Computed properties of ZnAlAsS (R3m)

This crystal was modelled from ZnAlPS (R3m; itself a constructed crystal) by replacing P by As.

r2SCAN: meta-GGA DFT (VASP), gave the structure
HSE06: hybrid DFT (VASP), at the r2SCAN geometry

Computing times, on virtual CPUs of a shared Intel Xeon server
Method | k-points | One run
r2SCAN (VASP) | 9×9×9 | 3.2 min on 1 CPU
mBEEF (VASP) | 9×9×9 | 3.7 min on 1 CPU
CAM-B3LYP (VASP) | 5×5×5 | 5.4 min on 2 CPUs
HSE06 (VASP) | 5×5×5 | 4.9 min on 2 CPUs
One run is the wall time to compute the 4-atom cell from scratch, at fixed geometry with those k-points, plus any analysis of its bands, orbitals and charges, which differs between methods.

The formation energy's elemental references include the S8 molecule. A mobility here is the drift mobility that phonons alone allow, with no impurities, defects or alloy disorder; a Hall mobility can be 0.6 to 2 times that. It is from the Boltzmann equation at the r2SCAN geometry, with bands fitted to a separate HSE06 run and spin–orbit coupling added. The phonons and couplings are PBEsol's, as the program for them takes no meta-GGA. The phonons are adjusted to match the speeds of sound and zone-centre vibrations of r2SCAN (VASP), and PBEsol's permittivity is lowered by a rule tuned to measured ones. In tests with r2SCAN the mobility was 0.7 to 1.2 times the highest measured one for the purest crystals (Si, Ge, GaAs and InP). Across 33 crystals this ratio was typically 1.3, as it was with PBEsol, and between 0.8 and 5 in four cases out of five. A change of under about 10% can be numerical.

Property | Method and value
Band gap (eV) | r2SCAN gives 1.81, HSE06 gives 2.28
Formation energy (eV/atom) | r2SCAN gives −0.806
Volume per atom (Å³) | r2SCAN gives 21.25
Electron mobility at 300 K (mean over directions), in cm²/(V s) | r2SCAN gives 565

In r2SCAN the gap is direct; the valence edge is mainly As p; the conduction edge is mainly Zn s and S s. CAM-B3LYP typically makes a semiconductor's gap 2.5 eV too wide. The hybrid CAM-B3LYP in the program VASP disagrees on the band gap, giving 4.95 eV. LDA in the program GPAW disagrees on the band gap, giving 1.10 eV.

At 0 K, r2SCAN finds no imaginary vibration at the zone centre.

data_ZnAlAsS
_symmetry_space_group_name_H-M 'R3m'
_symmetry_Int_Tables_number 160
_cell_length_a 3.93
_cell_length_b 3.93
_cell_length_c 19.063
_cell_angle_alpha 90
_cell_angle_beta 90
_cell_angle_gamma 120
loop_
_atom_site_label
_atom_site_fract_x
_atom_site_fract_y
_atom_site_fract_z
Al1 0 0 0.4999
As1 0 0 0.1238
S1 0 0 0.6207
Zn1 0 0 0.9971